Relaxed structures from a DFT study of SiH4 adsorbed on fluorinated hexagonal La2O3(0001), with 15.0 F per nm²

They can include metastable forms and reference structures, such as a clean host or a free molecule. Learned potentials proposed many of the starting structures, and made any amorphous part.

A slab (F18H4La36O45Si), relaxed in r2SCAN+rVV10 with the first 45 atoms held:
104
Lattice="11.7859 0 0 -5.893 10.2069 0 0 0 28" pbc="T T F"
O 1.963 1.134 5
O 5.891 1.134 5
O 9.82 1.134 5
O -0.001 4.536 5
O 3.927 4.536 5
O 7.856 4.536 5
O -1.966 7.938 5
O 1.963 7.938 5
O 5.891 7.938 5
La -0.001 2.267 5.603
La 3.928 2.267 5.603
La 7.856 2.267 5.603
La -1.965 5.67 5.603
La 1.963 5.67 5.603
La 5.892 5.67 5.603
La -3.93 9.072 5.603
La -0.001 9.072 5.603
La 3.928 9.072 5.603
O 3.926 0 7.106
O 7.855 0 7.106
O 11.784 0 7.106
O 1.962 3.402 7.106
O 5.891 3.402 7.106
O 9.82 3.402 7.106
O -0.002 6.805 7.106
O 3.926 6.805 7.106
O 7.855 6.805 7.106
La 1.96 1.131 8.585
La 5.888 1.131 8.585
La 9.817 1.131 8.585
La -0.005 4.533 8.585
La 3.924 4.533 8.585
La 7.853 4.533 8.585
La -1.969 7.936 8.585
La 1.96 7.936 8.585
La 5.888 7.936 8.585
O -0.004 2.265 9.241
O 3.924 2.265 9.241
O 7.853 2.265 9.241
O -1.968 5.668 9.241
O 1.96 5.668 9.241
O 5.889 5.668 9.241
O -3.933 9.07 9.241
O -0.004 9.07 9.241
O 3.924 9.07 9.241
O 2.007 1.099 10.962
O -2.034 7.901 10.973
O 5.879 7.994 10.973
O 9.711 1.04 11.108
O 5.885 1.279 11.116
O 3.956 4.524 11.141
O -0.008 4.565 11.121
O 1.984 7.912 11.131
O 7.944 4.475 11.152
La 7.877 2.24 11.727
La 3.814 2.261 11.682
La -1.909 5.747 11.71
La 5.966 5.785 11.706
La 3.944 8.982 11.692
La -3.93 9.084 11.737
La -0.103 9.099 11.75
La 0.024 2.176 11.752
La 1.967 5.644 11.752
O 1.744 3.016 13.18
O 4.459 6.731 13.248
O -0.29 7.223 13.214
O -4.068 7.163 13.393
O -2.158 10.004 13.378
O -5.568 10.188 13.39
O 1.142 9.938 13.547
O -1.294 2.843 13.564
F 6.149 4.29 13.62
F 4.31 2.537 14.107
F 3.661 9.234 14.141
F -2.067 5.341 14.192
O 1.948 5.707 14.17
F 7.835 2.373 14.267
La 2.161 1.175 14.767
La 0.175 4.29 14.83
La -2.069 7.799 14.779
La 5.823 8.129 14.779
La 3.971 4.924 14.911
La 1.604 7.927 14.856
La 9.937 1.221 15.142
La 5.921 1.01 15.151
La 7.807 4.582 15.423
F -3.913 9.115 15.634
F 0.218 2.111 15.884
F 2.333 3.532 15.907
F 5.947 5.962 15.877
F -0.15 6.411 15.901
F 3.604 7.131 15.935
F -0.285 8.995 15.909
F 7.958 0.289 16.186
F 6.058 3.222 16.206
F 3.894 0.907 16.293
F 9.598 3.36 16.289
F 5.206 9.783 16.303
F -3.183 6.476 16.406
H 4.058 4.821 17.669
H 1.778 5.641 17.663
Si 2.831 5.005 18.491
H 2.376 3.687 18.98
H 3.176 5.9 19.618

A slab (F18H4La36O45Si), relaxed in r2SCAN+rVV10 with the first 45 atoms held:
104
Lattice="11.7859 0 0 -5.893 10.2069 0 0 0 28" pbc="T T F"
O 1.963 1.134 5
O 5.891 1.134 5
O 9.82 1.134 5
O -0.001 4.536 5
O 3.927 4.536 5
O 7.856 4.536 5
O -1.966 7.938 5
O 1.963 7.938 5
O 5.891 7.938 5
La -0.001 2.267 5.603
La 3.928 2.267 5.603
La 7.856 2.267 5.603
La -1.965 5.67 5.603
La 1.963 5.67 5.603
La 5.892 5.67 5.603
La -3.93 9.072 5.603
La -0.001 9.072 5.603
La 3.928 9.072 5.603
O 3.926 0 7.106
O 7.855 0 7.106
O 11.784 0 7.106
O 1.962 3.402 7.106
O 5.891 3.402 7.106
O 9.82 3.402 7.106
O -0.002 6.805 7.106
O 3.926 6.805 7.106
O 7.855 6.805 7.106
La 1.96 1.131 8.585
La 5.888 1.131 8.585
La 9.817 1.131 8.585
La -0.005 4.533 8.585
La 3.924 4.533 8.585
La 7.853 4.533 8.585
La -1.969 7.936 8.585
La 1.96 7.936 8.585
La 5.888 7.936 8.585
O -0.004 2.265 9.241
O 3.924 2.265 9.241
O 7.853 2.265 9.241
O -1.968 5.668 9.241
O 1.96 5.668 9.241
O 5.889 5.668 9.241
O -3.933 9.07 9.241
O -0.004 9.07 9.241
O 3.924 9.07 9.241
O 2.006 1.101 10.96
O -2.036 7.9 10.974
O 5.877 7.995 10.974
O 9.709 1.04 11.111
O 5.887 1.28 11.114
O 3.96 4.524 11.145
O 7.945 4.475 11.149
O -0.01 4.565 11.12
O 1.984 7.912 11.132
La 7.877 2.241 11.735
La 3.816 2.258 11.677
La 1.968 5.642 11.746
La -1.911 5.745 11.714
La 5.971 5.786 11.709
La 3.943 8.984 11.693
La -3.931 9.086 11.737
La -0.103 9.1 11.747
La 0.024 2.176 11.752
O 1.748 3.014 13.185
O -0.298 7.226 13.22
O 4.469 6.727 13.259
O -4.072 7.188 13.39
O -2.151 10.01 13.373
O -5.578 10.197 13.396
O 1.158 9.952 13.529
O -1.295 2.847 13.555
F 6.177 4.304 13.632
F 4.316 2.539 14.094
O 1.943 5.71 14.148
F 3.667 9.214 14.149
F -2.089 5.342 14.205
F 7.844 2.382 14.295
La 2.171 1.187 14.767
La 0.174 4.295 14.829
La -2.071 7.803 14.775
La 5.833 8.124 14.785
La 3.973 4.921 14.898
La 1.608 7.923 14.852
La 5.928 1.009 15.139
La 9.951 1.214 15.124
La 7.803 4.575 15.478
F -3.911 9.13 15.632
F 0.23 2.106 15.873
F 2.332 3.585 15.927
F 5.935 5.961 15.896
F -0.126 6.407 15.915
F -0.283 8.996 15.897
F 3.57 7.082 15.958
F 7.967 0.267 16.165
F 5.991 3.235 16.184
F 3.905 0.911 16.287
F 9.652 3.368 16.283
F 5.2 9.777 16.308
F -3.199 6.505 16.404
H 7.922 2.059 18.196
H 7.776 4.474 18.176
Si 8.109 3.283 19.008
H 9.511 3.405 19.458
H 7.179 3.279 20.158

A slab (F18H4La36O45Si), relaxed in r2SCAN+rVV10 with the first 45 atoms held:
104
Lattice="11.7859 0 0 -5.893 10.2069 0 0 0 28" pbc="T T F"
O 1.963 1.134 5
O 5.891 1.134 5
O 9.82 1.134 5
O -0.001 4.536 5
O 3.927 4.536 5
O 7.856 4.536 5
O -1.966 7.938 5
O 1.963 7.938 5
O 5.891 7.938 5
La -0.001 2.267 5.603
La 3.928 2.267 5.603
La 7.856 2.267 5.603
La -1.965 5.67 5.603
La 1.963 5.67 5.603
La 5.892 5.67 5.603
La -3.93 9.072 5.603
La -0.001 9.072 5.603
La 3.928 9.072 5.603
O 3.926 0 7.106
O 7.855 0 7.106
O 11.784 0 7.106
O 1.962 3.402 7.106
O 5.891 3.402 7.106
O 9.82 3.402 7.106
O -0.002 6.805 7.106
O 3.926 6.805 7.106
O 7.855 6.805 7.106
La 1.96 1.131 8.585
La 5.888 1.131 8.585
La 9.817 1.131 8.585
La -0.005 4.533 8.585
La 3.924 4.533 8.585
La 7.853 4.533 8.585
La -1.969 7.936 8.585
La 1.96 7.936 8.585
La 5.888 7.936 8.585
O -0.004 2.265 9.241
O 3.924 2.265 9.241
O 7.853 2.265 9.241
O -1.968 5.668 9.241
O 1.96 5.668 9.241
O 5.889 5.668 9.241
O -3.933 9.07 9.241
O -0.004 9.07 9.241
O 3.924 9.07 9.241
O 2.007 1.099 10.962
O -2.034 7.901 10.974
O 5.879 7.994 10.974
O 9.711 1.04 11.108
O 5.885 1.279 11.116
O 3.955 4.524 11.141
O -0.008 4.565 11.121
O 1.983 7.912 11.132
O 7.944 4.475 11.152
La 7.876 2.241 11.726
La 3.814 2.26 11.682
La -1.909 5.747 11.71
La 5.965 5.785 11.707
La 3.944 8.982 11.691
La -3.93 9.084 11.737
La -0.104 9.1 11.75
La 0.024 2.176 11.753
La 1.968 5.644 11.753
O 1.746 3.016 13.18
O 4.458 6.73 13.248
O -0.288 7.225 13.216
O -4.068 7.161 13.393
O -2.16 10.002 13.377
O -5.569 10.188 13.389
O 1.14 9.937 13.55
O -1.293 2.843 13.565
F 6.147 4.285 13.616
F 4.308 2.533 14.109
F 3.659 9.233 14.14
F -2.066 5.341 14.191
O 1.948 5.707 14.172
F 7.834 2.371 14.267
La 2.161 1.176 14.769
La 0.176 4.289 14.834
La -2.07 7.799 14.779
La 5.822 8.128 14.777
La 3.969 4.917 14.912
La 1.602 7.926 14.853
La 9.936 1.22 15.142
La 5.922 1.01 15.154
La 7.807 4.582 15.418
F -3.916 9.114 15.633
F 0.217 2.107 15.884
F 2.33 3.535 15.91
F 5.947 5.961 15.872
F -0.154 6.41 15.9
F 3.608 7.134 15.937
F -0.285 8.994 15.911
F 7.958 0.29 16.188
F 6.053 3.226 16.203
F 3.893 0.901 16.292
F 9.595 3.359 16.288
F 5.202 9.779 16.304
F -3.185 6.475 16.405
H 1.809 5.792 17.627
H 4.069 4.918 17.667
Si 2.98 5.509 18.49
H 3.474 6.759 19.105
H 2.604 4.521 19.526

A slab (F18H4La36O45Si), relaxed in r2SCAN+rVV10 with the first 45 atoms held:
104
Lattice="11.7859 0 0 -5.893 10.2069 0 0 0 28" pbc="T T F"
O 1.963 1.134 5
O 5.891 1.134 5
O 9.82 1.134 5
O -0.001 4.536 5
O 3.927 4.536 5
O 7.856 4.536 5
O -1.966 7.938 5
O 1.963 7.938 5
O 5.891 7.938 5
La -0.001 2.267 5.603
La 3.928 2.267 5.603
La 7.856 2.267 5.603
La -1.965 5.67 5.603
La 1.963 5.67 5.603
La 5.892 5.67 5.603
La -3.93 9.072 5.603
La -0.001 9.072 5.603
La 3.928 9.072 5.603
O 3.926 0 7.106
O 7.855 0 7.106
O 11.784 0 7.106
O 1.962 3.402 7.106
O 5.891 3.402 7.106
O 9.82 3.402 7.106
O -0.002 6.805 7.106
O 3.926 6.805 7.106
O 7.855 6.805 7.106
La 1.96 1.131 8.585
La 5.888 1.131 8.585
La 9.817 1.131 8.585
La -0.005 4.533 8.585
La 3.924 4.533 8.585
La 7.853 4.533 8.585
La -1.969 7.936 8.585
La 1.96 7.936 8.585
La 5.888 7.936 8.585
O -0.004 2.265 9.241
O 3.924 2.265 9.241
O 7.853 2.265 9.241
O -1.968 5.668 9.241
O 1.96 5.668 9.241
O 5.889 5.668 9.241
O -3.933 9.07 9.241
O -0.004 9.07 9.241
O 3.924 9.07 9.241
O 2.007 1.099 10.962
O -2.033 7.901 10.974
O 5.879 7.994 10.974
O 9.711 1.04 11.109
O 5.884 1.279 11.117
O 3.955 4.524 11.141
O -0.008 4.565 11.121
O 1.984 7.912 11.132
O 7.944 4.476 11.152
La 7.876 2.241 11.726
La 3.814 2.26 11.682
La -1.909 5.746 11.71
La 5.965 5.785 11.706
La 3.944 8.982 11.691
La -3.929 9.083 11.737
La -0.103 9.099 11.75
La 0.024 2.175 11.753
La 1.967 5.644 11.752
O 1.745 3.014 13.181
O 4.459 6.729 13.25
O -0.288 7.223 13.215
O -4.068 7.161 13.393
O -2.159 10.002 13.378
O -5.568 10.187 13.39
O 1.142 9.936 13.55
O -1.293 2.842 13.565
F 6.148 4.286 13.618
F 4.309 2.534 14.109
F 3.66 9.232 14.141
F -2.064 5.34 14.191
O 1.949 5.705 14.172
F 7.835 2.371 14.267
La 2.161 1.174 14.768
La 0.176 4.287 14.833
La -2.069 7.799 14.778
La 5.823 8.127 14.777
La 3.971 4.918 14.912
La 1.604 7.925 14.855
La 9.937 1.219 15.142
La 5.922 1.008 15.153
La 7.808 4.581 15.418
F -3.914 9.113 15.634
F 0.218 2.106 15.885
F 2.334 3.53 15.911
F 5.949 5.959 15.874
F -0.152 6.408 15.901
F 3.606 7.132 15.938
F -0.284 8.993 15.911
F 7.958 0.29 16.189
F 6.057 3.223 16.204
F 3.894 0.901 16.293
F 9.597 3.358 16.288
F 5.204 9.779 16.304
F -3.183 6.474 16.405
H 1.794 5.719 17.601
H 4.068 4.878 17.659
Si 2.895 5.27 18.486
H 2.463 4.094 19.271
H 3.307 6.381 19.372
